Relaxed surfaces of Sr16Au28Ag (P2/m)

Miller indices refer to the conventional cell with roughly a = 8.2 Å, b = 4.7 Å, c = 29.5 Å, beta = 95.5°. A slab's termination, or an adsorbate's site, needn't be the most stable one. Unless it was free, the lattice is the bulk crystal's, which may come from another functional.

A (21-3) slab (4 Ag, 112 Au and 64 Sr atoms), relaxed in r2SCAN+rVV10 with the first 75 atoms held:
180
Lattice="12.5464 0 0 -0.1197 30.0649 0 0 0 28.756" pbc="T T F"
Au 3.566 4.25 11.974
Sr 0.058 17.633 12.005
Au 9.757 19.143 11.981
Sr 8.631 28.936 11.99
Au 10.78 8.128 12.149
Au 11.516 27.384 12.068
Au 6.295 1.184 12.235
Sr 1.113 6.572 12.222
Au 7.057 18.951 12.546
Sr 0.686 2.846 12.62
Au 8.051 8.231 12.608
Au 1.694 22.981 12.648
Au 3.568 1.298 12.694
Au 2.69 12.116 12.746
Sr 4.574 21.464 12.712
Au 10.777 5.173 12.863
Sr 5.592 10.516 12.857
Au 11.517 23.127 13.103
Sr 5.163 6.813 13.247
Au 12.495 12.247 13.185
Sr 4.201 17.767 13.167
Au 8.05 5.27 13.327
Ag 7.113 16.132 13.299
Sr 9.064 25.451 13.35
Au 6.176 26.995 13.27
Sr 10.026 14.497 13.43
Au 1.731 20.017 13.412
Au 2.71 9.138 13.494
Sr 8.634 21.748 13.74
Au 3.45 27.091 13.734
Au 10.778 0.902 13.903
Au -0.014 9.283 13.949
Sr 9.652 10.8 13.885
Au 11.537 20.149 13.851
Au 6.175 24.034 13.989
Sr 0.994 29.419 13.977
Au 7.17 13.313 14.051
Au 8.051 1.016 14.362
Au 3.447 24.136 14.448
Sr 0.567 25.693 14.375
Au 2.71 4.881 14.529
Sr 5.595 3.329 14.607
Au 4.469 13.121 14.616
Sr 1.622 14.631 14.592
Au 10.66 28.014 14.623
Au -0.016 4.984 14.991
Sr 9.022 18.366 15.022
Au 6.175 19.877 14.998
Sr 5.049 29.669 15.007
Au 7.934 28.117 15.085
Sr 10.077 7.305 15.239
Au 7.197 8.862 15.166
Au 2.712 1.917 15.252
Sr 9.65 3.579 15.637
Au 4.469 8.964 15.625
Au 3.474 19.684 15.563
Au 12.532 2.031 15.711
Sr 0.992 22.197 15.729
Au 10.658 23.715 15.665
Au 11.654 12.849 15.763
Au 7.194 5.906 15.88
Sr 2.01 11.249 15.874
Au 7.934 23.86 16.12
Au 8.913 12.98 16.202
Sr 0.618 18.5 16.184
Au 4.468 6.003 16.344
Sr 1.58 7.546 16.264
Ag 3.531 16.865 16.315
Au 2.594 27.728 16.287
Sr 6.443 15.231 16.447
Au 10.695 20.751 16.429
Sr 5.481 26.185 16.367
Au 11.674 9.871 16.511
Sr 5.052 22.482 16.757
Au 12.414 27.825 16.751
Au 10.437 25.744 7.732
Sr 8.043 28.192 8.096
Au 5.073 29.479 8.098
Au 2.32 29.806 8.27
Au 10.552 22.935 8.446
Sr 7.636 24.345 8.548
Au 5.302 26.633 8.526
Au 11.567 11.635 8.599
Sr 0.14 2.06 8.68
Au 9.71 3.284 8.714
Sr 8.811 13.297 8.719
Au 6.974 3.637 8.924
Au 2.586 26.891 9.037
Sr 12.165 28.263 9.034
Au 9.927 0.456 9.153
Sr 4.665 6.002 9.327
Au 1.741 7.257 9.313
Au 7.181 0.688 9.64
Sr 4.236 2.114 9.62
Au 11.546 7.466 9.579
Au 10.659 18.109 9.58
Au 5.326 22.134 9.627
Au 6.365 11.25 9.722
Au 1.877 4.412 9.775
Sr 8.195 20.785 9.842
Sr 9.261 9.796 9.973
Au 2.586 22.325 10.111
Au 3.597 11.447 10.203
Au 11.667 4.584 10.274
Sr 8.734 6.024 10.259
Ag 10.785 15.395 10.299
Sr 7.854 17.018 10.329
Sr 0.122 24.732 10.278
Au 9.705 26.341 10.315
Au 6.394 8.404 10.374
Sr 1.065 13.646 10.381
Au 5.364 19.286 10.357
Sr 12.216 21.022 10.661
Au 6.989 26.453 10.731
Sr 0.694 9.977 10.827
Au 2.606 19.421 10.842
Au 1.784 0.218 10.92
Au 3.646 8.583 10.903
Sr 4.546 28.7 11.003
Au 10.743 12.567 11.091
Au 9.729 23.288 11.053
Sr 4.113 24.936 11.199
Au 11.618 0.326 11.355
Au 6.282 4.165 11.548
Sr 5.197 13.873 11.5
Au 6.997 23.395 11.461
Sr 9.169 2.586 11.63
Au 8.026 12.419 11.604
Au 1.673 27.243 11.62
Au 7.122 1.601 16.948
Au 8.963 9.979 16.932
Sr 6.081 11.529 16.851
Au 7.964 20.789 16.893
Au 3.579 13.98 17.042
Au 2.611 24.728 16.983
Sr 10.076 0.137 17.082
Au 12.426 24.83 17.398
Sr 9.473 26.453 17.439
Au 4.365 1.774 17.476
Sr 2.023 4.123 17.605
Au 11.636 5.58 17.583
Sr 10.535 15.32 17.624
Au 6.994 28.801 17.588
Au 0.883 13.745 17.66
Sr 1.476 0.338 17.915
Au 2.59 20.559 18
Au 8.877 5.751 18.086
Sr 5.429 19.091 18.118
Au 4.262 29.016 18.103
Sr 6.513 8.05 18.244
Au 3.573 9.48 18.22
Au 11.757 2.701 18.271
Au 9.023 2.906 18.544
Sr 6.094 4.162 18.536
Au 12.425 20.382 18.527
Au 0.819 9.711 18.721
Sr 9.932 22.961 18.742
Au 6.986 24.374 18.664
Au 8.019 13.445 18.779
Sr 10.96 11.934 18.865
Au 3.772 6.526 18.96
Au 1.034 6.879 19.171
Sr 10.61 8.095 19.18
Au 5.288 13.708 19.238
Sr 9.57 19.295 19.243
Au 4.259 24.471 19.21
Sr 1.971 26.858 19.19
Sr 2.762 15.886 19.27
Ag 12.396 17.533 19.303
Au 11.599 28.335 19.326
Au 7.043 21.505 19.418
Au 8.302 10.405 19.594
Sr 1.38 23.135 19.6
Au 5.572 10.824 19.743
Sr 2.644 12.021 19.745
Au 4.273 21.64 19.905
Au -0.054 14.812 20.025
Au 11.622 25.533 19.953
Sr 1.811 19.636 20.884
Au 11.612 21.343 21.006

A (113) slab (3 Ag, 84 Au and 48 Sr atoms), relaxed in r2SCAN+rVV10 with the first 56 atoms held:
135
Lattice="9.4866 0 0 4.5683 32.3026 0 0 0 27.6794" pbc="T T F"
Au 9.408 12.175 11.625
Sr 11.408 22.25 11.603
Au 6.97 28.66 11.796
Au 4.715 12.625 11.87
Sr 7.223 22.082 11.88
Ag 7.027 16.151 11.983
Sr 6.832 10.221 12.086
Au 9.339 19.677 12.095
Au 7.085 3.643 12.169
Au 4.647 20.127 12.34
Sr 2.647 10.053 12.363
Au 2.345 4.249 12.457
Sr 4.46 1.749 12.627
Au 4.77 7.583 12.552
Au 9.289 27.468 12.713
Au 9.506 8.185 12.831
Sr 0.282 1.61 12.922
Au 4.549 28.08 13.004
Au 6.967 31.409 13.091
Au 6.953 18.808 13.188
Sr 6.661 25.581 13.172
Au 11.709 32.013 13.375
Sr 11.976 25.447 13.474
Sr 2.134 13.425 13.627
Au 11.693 19.582 13.552
Au 4.598 22.908 13.621
Au 2.345 7.004 13.758
Sr 4.36 17.105 13.757
Sr 7.326 13.445 13.922
Au 9.341 23.546 13.921
Au 7.088 7.643 14.059
Au 9.479 10.969 14.127
Sr 9.552 17.125 14.053
Sr 9.197 5.103 14.206
Au 4.546 30.84 14.304
Sr 5.025 4.969 14.507
Au 4.733 11.743 14.491
Au 9.287 31.444 14.588
Au 7.137 2.471 14.675
Au 11.667 22.365 14.848
Sr 11.404 28.941 14.757
Au 2.397 3.083 14.966
Au 6.916 22.967 15.127
Sr 7.226 28.802 15.052
Au 9.342 26.302 15.222
Au 7.039 10.423 15.339
Sr 9.039 20.497 15.317
Au 4.601 26.908 15.51
Au 2.347 10.873 15.584
Sr 4.854 20.33 15.593
Ag 4.659 14.399 15.697
Sr 4.463 8.469 15.8
Au 6.971 17.925 15.809
Au 4.716 1.891 15.883
Sr 9.765 8.301 16.076
Au 11.765 18.375 16.054
Au 11.71 26.331 7.787
Sr 4.303 23.786 8.057
Sr 9.586 23.751 8.24
Au 9.446 30.494 8.399
Au 11.705 21.509 8.466
Au 6.959 22.042 8.734
Au 4.755 5.851 8.77
Au 11.685 29.011 8.953
Sr 6.801 3.277 9.051
Sr 2.678 3.181 9.319
Au 6.933 29.815 9.32
Au 4.781 0.856 9.389
Au 2.491 10.017 9.375
Sr 9.042 27.386 9.493
Au 9.285 20.803 9.566
Au 6.959 24.827 9.656
Au 9.493 1.602 9.788
Au 4.58 21.165 9.823
Sr 4.809 27.21 9.793
Sr 4.553 14.894 9.851
Au 4.73 8.551 9.982
Sr 6.802 18.868 10.047
Sr 9.708 14.928 10.197
Sr 11.869 18.824 10.344
Au 11.709 25.172 10.297
Au 9.487 9.385 10.381
Au 2.38 12.69 10.382
Sr 2.097 6.89 10.516
Au 2.319 0.254 10.554
Au 9.502 4.33 10.784
Sr 7.353 6.734 10.819
Au 7.083 0.814 10.902
Au 7.109 13.546 10.888
Sr 13.763 30.708 10.961
Au 4.658 24.153 11.153
Au 4.757 4.754 11.286
Au 9.199 24.69 11.375
Sr 9.594 30.54 11.407
Au 11.698 28.091 11.549
Au 9.474 2.459 16.131
Sr 2.092 0.014 16.273
Au 2.484 5.854 16.298
Au 6.929 25.798 16.394
Au 7.031 6.403 16.528
Sr 11.978 32.149 16.722
Au 4.57 17.005 16.795
Au 4.602 29.739 16.778
Sr 4.333 23.816 16.862
Au 11.671 26.222 16.896
Au 9.366 30.3 17.126
Sr 9.587 23.66 17.167
Sr 9.248 11.754 17.301
Au 9.321 17.844 17.294
Au 11.682 21.171 17.301
Au 9.462 5.378 17.378
Sr 4.925 11.716 17.637
Sr 11.498 15.56 17.588
Au 6.958 21.989 17.693
Au 7.094 9.369 17.843
Sr 6.876 3.348 17.889
Sr 7.134 15.687 17.851
Au 11.678 28.951 17.889
Au 4.724 5.737 18.017
Sr 2.64 3.176 18.193
Au 2.389 9.908 18.197
Au 9.193 20.518 18.299
Au 6.903 29.698 18.29
Au 4.751 0.743 18.361
Sr 9.008 27.371 18.359
Sr 4.884 27.275 18.628
Au 9.487 1.55 18.73
Au 4.699 8.537 18.929
Au 6.924 24.695 18.907
Ag 2.203 12.617 19.09
Au 9.453 9.079 19.21
Au 2.238 0.062 19.279
Sr 2.089 6.857 19.407
Sr 7.374 6.785 19.626
Au 9.455 4.239 19.892

A (011) slab (3 Ag, 84 Au and 48 Sr atoms), relaxed in r2SCAN+rVV10 with the first 65 atoms held:
135
Lattice="8.2172 0 0 -2.9304 29.5967 0 0 0 30.6608" pbc="T T F"
Au 2.557 17.298 11.989
Au 6.872 2.96 12.064
Au -0.105 18.119 12.122
Au 1.339 3.613 12.17
Sr 4.434 5.12 12.414
Sr 4.966 19.703 12.379
Au -0.162 21.14 12.613
Au 1.34 6.621 12.658
Au 2.515 21.828 12.724
Au 6.872 7.285 12.766
Sr 3.786 8.788 13.009
Sr 5.621 23.345 12.97
Au 2.52 24.829 13.211
Au 6.841 10.315 13.257
Au 1.342 10.844 13.343
Au -0.158 25.507 13.321
Sr 4.355 12.44 13.602
Sr 4.962 27.004 13.564
Au -0.161 28.506 13.808
Au 2.518 29.168 13.915
Sr 0.931 15.638 14.121
Sr 0.325 1.074 14.159
Au 5.445 2.571 14.402
Au 3.945 17.234 14.38
Au 2.767 3.249 14.512
Au -1.554 17.763 14.466
Sr 1.501 19.29 14.714
Sr -0.335 4.733 14.753
Au 2.772 6.25 14.999
Au -1.585 20.793 14.958
Au 5.448 6.938 15.111
Au 3.946 21.457 15.065
Sr 0.321 8.375 15.344
Sr 0.852 22.958 15.309
Au 5.392 9.959 15.601
Au 3.948 24.465 15.553
Au 2.73 10.78 15.734
Au -1.585 25.118 15.659
Sr -0.271 11.918 15.919
Sr 1.505 26.625 15.904
Au -1.589 28.129 16.148
Ag 2.643 13.659 16.201
Au 3.946 28.786 16.254
Sr 3.782 0.694 16.499
Sr 5.558 15.401 16.484
Au 6.872 2.201 16.743
Au 2.557 16.539 16.668
Au 1.339 2.854 16.849
Au -0.105 17.359 16.802
Sr 4.434 4.361 17.094
Sr 4.966 18.943 17.059
Au 1.34 5.862 17.337
Au -0.162 20.381 17.292
Au 6.872 6.525 17.445
Au 2.515 21.068 17.403
Sr 5.621 22.586 17.65
Sr 3.786 8.029 17.689
Au 6.841 9.556 17.937
Au 2.52 24.07 17.89
Au 1.342 10.085 18.022
Au -0.158 24.747 18
Sr 4.962 26.245 18.243
Sr 4.355 11.681 18.281
Au -0.161 27.747 18.487
Au 2.518 28.409 18.595
Sr 5.034 20.328 7.911
Au -0.149 22.064 7.942
Au 2.579 22.578 8.039
Sr 5.633 24.058 8.494
Au 2.525 25.49 8.502
Au -0.154 26.292 8.644
Sr 4.908 27.725 9.091
Au -0.17 29.186 9.104
Au 5.441 0.381 9.239
Sr 0.947 16.424 9.544
Au 3.814 18.058 9.6
Sr 0.395 1.802 9.669
Au 5.445 3.272 9.691
Au 2.782 4.08 9.837
Au -1.573 18.459 9.796
Sr 1.428 20.11 10.049
Sr -0.414 5.468 10.26
Au 2.8 6.958 10.314
Au -1.559 21.536 10.283
Au 5.45 7.802 10.438
Au 3.965 22.136 10.409
Sr 0.897 23.736 10.606
Sr 0.397 9.117 10.833
Au 5.357 10.697 10.92
Au 3.933 25.255 10.904
Au 2.71 11.613 11.044
Au -1.583 25.828 10.997
Sr 1.468 27.392 11.187
Sr -0.327 12.693 11.418
Ag 2.566 14.392 11.495
Au -1.58 28.928 11.498
Au 3.941 29.506 11.59
Sr 3.812 1.467 11.782
Sr 5.5 16.13 11.763
Sr 0.887 14.86 18.744
Sr 0.294 0.301 18.876
Au 3.951 16.495 19.033
Au 5.454 1.855 19.069
Au -1.568 17.096 19.143
Au 2.759 2.436 19.159
Sr 1.571 18.504 19.35
Sr -0.286 3.964 19.468
Au -1.626 19.976 19.624
Au 2.763 5.532 19.654
Au 5.47 6.096 19.752
Au 3.939 20.775 19.765
Sr 0.763 22.214 19.795
Sr 0.28 7.625 20.042
Au 3.949 23.635 20.23
Au 5.403 9.292 20.265
Au -1.608 24.428 20.346
Au 2.711 10.003 20.401
Sr 1.583 25.889 20.403
Sr -0.226 11.222 20.691
Ag 2.756 12.844 20.849
Au -1.612 27.308 20.822
Au 3.939 28.099 20.97
Sr 0.783 29.562 20.992
Sr 5.552 15.016 21.239
Au 2.538 15.52 21.219
Au 0.044 16.535 21.304
Au 6.888 1.394 21.42
Au 1.352 2.181 21.559
Sr 4.49 3.635 21.57
Au 1.332 5.073 22.006
Sr 3.759 7.305 22.122
Au 6.874 5.885 22.154
Au 6.816 8.781 22.616
Au 1.344 9.265 22.733
Sr 4.356 10.935 22.815

A (012) slab (3 Ag, 84 Au and 48 Sr atoms), relaxed in r2SCAN+rVV10 with the first 49 atoms held:
135
Lattice="8.2172 0 0 -2.9304 30.7145 0 0 0 29.0292" pbc="T T F"
Sr 4.966 20.449 12.209
Sr 1.505 28.217 12.238
Sr -0.335 5.292 12.274
Sr 4.355 13.085 12.311
Au 2.772 6.755 12.749
Au -0.162 21.834 12.658
Au -1.589 29.666 12.708
Au 2.515 22.497 12.874
Au 3.946 30.299 12.914
Au 5.448 7.417 12.964
Sr 0.931 16.166 13.311
Sr 5.621 23.959 13.348
Sr 3.782 1.034 13.384
Sr 0.321 8.802 13.413
Au 3.945 17.704 13.81
Au 2.52 25.389 13.812
Au 6.872 2.487 13.856
Au 5.392 10.329 13.909
Au -1.554 18.214 13.976
Au -0.158 26.042 14.024
Au 1.339 3.116 14.06
Au 2.73 11.12 14.165
Sr 4.434 4.568 14.531
Sr -0.271 12.216 14.521
Sr 1.501 19.685 14.453
Sr 4.962 27.485 14.492
Au -1.585 21.134 14.923
Au 1.34 6.014 15
Au -0.161 28.932 14.962
Ag 2.643 13.894 15.066
Au 3.946 21.774 15.131
Au 6.872 6.654 15.208
Au 2.518 29.57 15.169
Sr 0.325 0.303 15.639
Sr 5.558 15.572 15.61
Sr 0.852 23.22 15.6
Sr 3.786 8.102 15.678
Au 2.557 16.668 15.966
Au 5.445 1.746 16.107
Au 3.948 24.672 16.071
Au 6.841 9.574 16.156
Au -0.105 17.459 16.223
Au 2.767 2.399 16.319
Au 1.342 10.083 16.321
Au -1.585 25.301 16.276
Sr 4.966 18.986 16.718
Sr 1.505 26.753 16.747
Sr -0.335 3.829 16.783
Sr 4.355 11.622 16.82
Sr 5.036 21.757 7.889
Sr -0.319 6.575 7.992
Au -0.131 23.454 8.203
Au 2.797 8.319 8.28
Au 1.154 0.532 8.389
Au 5.51 8.858 8.445
Au 2.596 23.946 8.359
Au 6.783 1.289 8.593
Sr 0.964 17.628 8.903
Sr 3.754 2.247 8.988
Sr 0.335 10.184 9.091
Sr 5.659 25.361 9.059
Au 6.754 4.011 9.244
Au 3.82 19.252 9.204
Au 2.578 26.724 9.238
Au 5.416 11.698 9.366
Au -1.568 19.616 9.463
Au -0.074 27.498 9.527
Au 1.329 4.497 9.569
Au 2.76 12.61 9.652
Sr 1.426 21.194 9.983
Sr 4.878 28.99 9.998
Sr 4.355 6.008 10.053
Sr -0.285 13.649 10.192
Au -1.555 22.576 10.417
Au -0.192 30.273 10.397
Au 1.366 7.439 10.485
Ag 2.584 15.312 10.52
Au 3.969 23.155 10.636
Au 5.392 0.225 10.722
Au 6.885 8.027 10.71
Sr 5.498 16.999 11.042
Sr 3.84 9.565 11.136
Sr 0.903 24.716 11.072
Sr 0.303 1.747 11.162
Au 2.573 18.144 11.454
Au 5.454 3.247 11.602
Au 3.954 26.192 11.604
Au 6.861 11.06 11.687
Au -0.114 18.849 11.689
Au 2.77 3.783 11.797
Au 1.38 11.519 11.807
Au -1.573 26.78 11.761
Au -0.182 20.382 17.18
Au -1.597 28.268 17.226
Au 2.751 5.269 17.258
Au 2.51 20.976 17.34
Au 5.445 5.852 17.414
Au 3.936 28.804 17.421
Sr 0.881 14.7 17.76
Sr 0.272 7.331 17.941
Sr 5.562 22.476 17.884
Sr 0.868 30.301 17.859
Au 6.931 1.107 18.299
Au 3.948 16.277 18.299
Au 2.499 24.022 18.306
Au 5.396 8.954 18.411
Au -1.573 16.866 18.504
Au -0.195 24.593 18.532
Au 1.367 1.777 18.626
Au 2.705 9.633 18.658
Sr 1.558 18.207 18.919
Sr 4.518 3.051 19.031
Sr 5.034 26.036 18.973
Sr -0.23 10.8 19.126
Au -1.667 19.652 19.418
Au 1.247 4.551 19.488
Ag 2.754 12.377 19.532
Au -0.158 27.552 19.453
Au 3.894 20.453 19.708
Au 6.815 5.332 19.784
Au 2.629 28.033 19.775
Sr 3.731 6.692 19.927
Sr 0.805 21.829 19.888
Sr -2.582 29.799 20.035
Sr 5.55 14.467 20.24
Au 2.536 14.965 20.302
Au 5.538 0.045 20.425
Au 0.042 15.958 20.545
Au 2.948 0.797 20.634
Au 3.863 23.233 20.589
Au 6.794 8.098 20.662
Au -1.634 23.74 20.738
Au 1.321 8.55 20.832
Sr 1.474 25.458 21.03
Sr 4.349 10.185 21.184
